Relaxed structures: InGeI3

One point defect at a time was put into InGeI3: In vacancy; I vacancy (site 2 of 2). The perfect cell has 30 atoms. Its lattice was held, and the atoms relaxed.

InGeI3 (Cmcm), relaxed in r2SCAN:
{"group": "Cmcm", "cell": {"a": 4.391, "b": 14.737, "c": 11.396}, "sites": [["Ge", "4a", 0, 0, 0], ["I", "4c", 0, 0.0654, 0.75], ["I", "8f", 0, 0.3652, 0.5517], ["In", "4c", 0, 0.259, 0.25]]}

InGeI3 (Cmcm), relaxed in PBEsol:
{"group": "Cmcm", "cell": {"a": 4.318, "b": 14.271, "c": 11.165}, "sites": [["Ge", "4a", 0, 0, 0], ["I", "4c", 0, 0.0677, 0.75], ["I", "8f", 0, 0.3625, 0.553], ["In", "4c", 0, 0.2529, 0.25]]}

InGeI3 (Cmcm), relaxed in r2SCAN+rVV10:
{"group": "Cmcm", "cell": {"a": 4.356, "b": 14.446, "c": 11.289}, "sites": [["Ge", "4a", 0, 0, 0], ["I", "4c", 0, 0.066, 0.75], ["I", "8f", 0, 0.3632, 0.5529], ["In", "4c", 0, 0.255, 0.25]]}

A neutral In vacancy in InGeI3 (Cmcm), 30-atom cell, relaxed in r2SCAN:
{"group": "Amm2", "cell": {"a": 11.396, "b": 13.172, "c": 14.737}, "sites": [["Ge", "4c", 0.2564, 0, 0.3268], ["Ge", "8f", 0.2563, 0.1668, 0.8355], ["I", "2a", 0, 0, 0.2564], ["I", "2b", 0.5, 0, 0.4106], ["I", "4c", 0.1892, 0, 0.9636], ["I", "4c", 0.3051, 0, 0.6918], ["I", "4d", 0, 0.1748, 0.7551], ["I", "4e", 0.5, 0.1617, 0.9024], ["I", "8f", 0.1916, 0.1829, 0.4738], ["I", "8f", 0.3081, 0.1561, 0.2034], ["In", "2a", 0, 0, 0.5944], ["In", "4d", 0, 0.1672, 0.083], ["In", "4e", 0.5, 0.174, 0.5815]]}

A neutral In vacancy in InGeI3 (Cmcm), 30-atom cell, relaxed in PBEsol:
{"group": "Amm2", "cell": {"a": 11.165, "b": 12.955, "c": 14.271}, "sites": [["Ge", "4c", 0.2534, 0, 0.3319], ["Ge", "8f", 0.2548, 0.1686, 0.833], ["I", "2a", 0, 0, 0.2563], ["I", "2b", 0.5, 0, 0.4127], ["I", "4c", 0.1896, 0, 0.9696], ["I", "4c", 0.3073, 0, 0.6943], ["I", "4d", 0, 0.1725, 0.7592], ["I", "4e", 0.5, 0.1618, 0.9063], ["I", "8f", 0.1919, 0.1684, 0.4714], ["I", "8f", 0.307, 0.1631, 0.1978], ["In", "2a", 0, 0, 0.5908], ["In", "4d", 0, 0.1653, 0.0784], ["In", "4e", 0.5, 0.1776, 0.586]]}

A neutral In vacancy in InGeI3 (Cmcm), 30-atom cell, relaxed in r2SCAN+rVV10:
{"group": "Amm2", "cell": {"a": 11.289, "b": 13.069, "c": 14.446}, "sites": [["Ge", "4c", 0.2562, 0, 0.3292], ["Ge", "8f", 0.2559, 0.1683, 0.834], ["I", "2a", 0, 0, 0.2576], ["I", "2b", 0.5, 0, 0.4107], ["I", "4c", 0.189, 0, 0.9671], ["I", "4c", 0.3059, 0, 0.6922], ["I", "4d", 0, 0.1742, 0.7572], ["I", "4e", 0.5, 0.1607, 0.9049], ["I", "8f", 0.191, 0.1764, 0.4733], ["I", "8f", 0.3091, 0.158, 0.2], ["In", "2a", 0, 0, 0.5912], ["In", "4d", 0, 0.1654, 0.0808], ["In", "4e", 0.5, 0.1757, 0.5843]]}

A neutral I vacancy (site 2 of 2) in InGeI3 (Cmcm), 30-atom cell, spin-polarized, relaxed in r2SCAN:
29
Lattice="6.5861 -7.3683 0 -6.5861 -7.3683 0 0 0 -11.3958" pbc="T T T"
Ge -2.224 -7.409 -11.328
Ge 0.029 -0.041 -11.328
I -4.391 -5.439 -10.791
I -0.04 -5.368 -10.823
I 4.43 -5.368 -10.823
In 2.195 -3.684 -8.801
In 0.045 -10.811 -8.627
In -2.241 -3.443 -8.627
I -2.239 -8.365 -8.525
I 2.195 -8.226 -8.53
I 0.044 -0.997 -8.525
I -4.391 -5.382 -6.298
I -0.141 -5.338 -6.287
I 4.532 -5.338 -6.287
Ge -0.053 -14.566 -5.717
Ge 2.195 -7.502 -5.658
Ge -2.143 -7.197 -5.717
I 0.082 -9.316 -5.101
I 4.309 -9.316 -5.101
I 0.012 -13.788 -2.849
In -2.129 -11.312 -2.753
In 2.195 -11.177 -2.826
I -2.207 -6.42 -2.849
I 2.195 -6.413 -2.829
In -0.066 -3.944 -2.753
I -4.391 -9.379 -0.582
I 0.038 -9.361 -0.58
I 4.353 -9.361 -0.58
Ge 2.195 -7.385 -0.031

A neutral I vacancy (site 2 of 2) in InGeI3 (Cmcm), 30-atom cell, spin-polarized, relaxed in PBEsol:
29
Lattice="6.4775 -7.1356 0 -6.4775 -7.1356 0 0 0 -11.1646" pbc="T T T"
Ge -2.169 -7.173 -11.123
Ge 0.01 -0.037 -11.123
I -4.318 -5.209 -10.573
I -0.021 -5.181 -10.588
I 4.34 -5.181 -10.588
In 2.159 -3.645 -8.539
In 0.054 -10.6 -8.425
I 2.159 -8.029 -8.36
In -2.213 -3.464 -8.425
I -2.215 -8.145 -8.337
I 0.056 -1.01 -8.337
I -4.318 -5.163 -6.18
I -0.081 -5.157 -6.177
I 4.4 -5.157 -6.177
Ge -0.06 -14.166 -5.604
Ge -2.099 -7.03 -5.604
Ge 2.159 -7.178 -5.547
I 0.048 -9.053 -4.98
I 4.27 -9.053 -4.98
I -0.009 -13.305 -2.778
In 2.159 -10.752 -2.781
I -2.15 -6.169 -2.778
I 2.159 -6.161 -2.778
In -2.105 -10.798 -2.745
In -0.054 -3.662 -2.745
I -4.318 -9.117 -0.591
I 0.013 -9.112 -0.584
I 4.306 -9.112 -0.584
Ge 2.159 -7.141 -0.015
